Relaxed structures from a DFT study of a free-standing (001) film of 6 cation layers cut from tetragonal (P42/nmc) ZrO2; indexed on a 3.6 × 3.6 × 5.2 Å cell, with 2 HCl taken up on each face per 26 Å² cell

They can include metastable forms, forms that only their symmetry keeps from distorting, and reference structures, such as a clean host or a free molecule. Many lattices were held, and may come from another functional. Learned potentials proposed many of the starting structures, and made any amorphous part.

A film (4 Cl, 4 H, 24 O and 12 Zr atoms), relaxed in r2SCAN+rVV10:
44
Lattice="5.0837 0 0 0 5.0837 0 0 0 31.5" pbc="T T F"
Cl 3.225 0.694 7.02
Cl 0.683 3.235 7.02
H 0.552 0.562 7.533
H 3.094 3.104 7.533
O 0.711 0.72 8.478
O 3.253 3.262 8.478
Zr 5.019 2.487 9.276
Zr 2.477 5.029 9.276
O 3.725 1.193 10.289
O 1.183 3.734 10.289
O 1.216 1.225 10.811
O 3.758 3.767 10.811
Zr 2.483 2.492 11.845
Zr 5.025 5.034 11.845
O 3.779 1.246 12.884
O 1.237 3.788 12.884
O 1.238 1.246 13.41
O 3.779 3.787 13.41
Zr 5.035 2.502 14.448
Zr 2.493 5.044 14.448
O 3.769 1.23 15.487
O 1.227 3.771 15.487
O 1.227 1.229 16.013
O 3.769 3.771 16.013
Zr 2.495 2.5 17.051
Zr 5.037 5.042 17.052
O 3.781 1.243 18.09
O 1.239 3.785 18.09
O 1.239 1.243 18.616
O 3.781 3.785 18.616
Zr 5.027 2.49 19.655
Zr 2.486 5.032 19.655
O 3.761 1.222 20.688
O 1.219 3.764 20.688
O 1.187 1.189 21.211
O 3.728 3.731 21.211
Zr 2.481 2.484 22.224
Zr 5.023 5.026 22.224
O 3.257 0.717 23.022
O 0.715 3.259 23.022
H 3.098 0.558 23.967
H 0.556 3.1 23.967
Cl 0.687 0.69 24.48
Cl 3.229 3.231 24.48
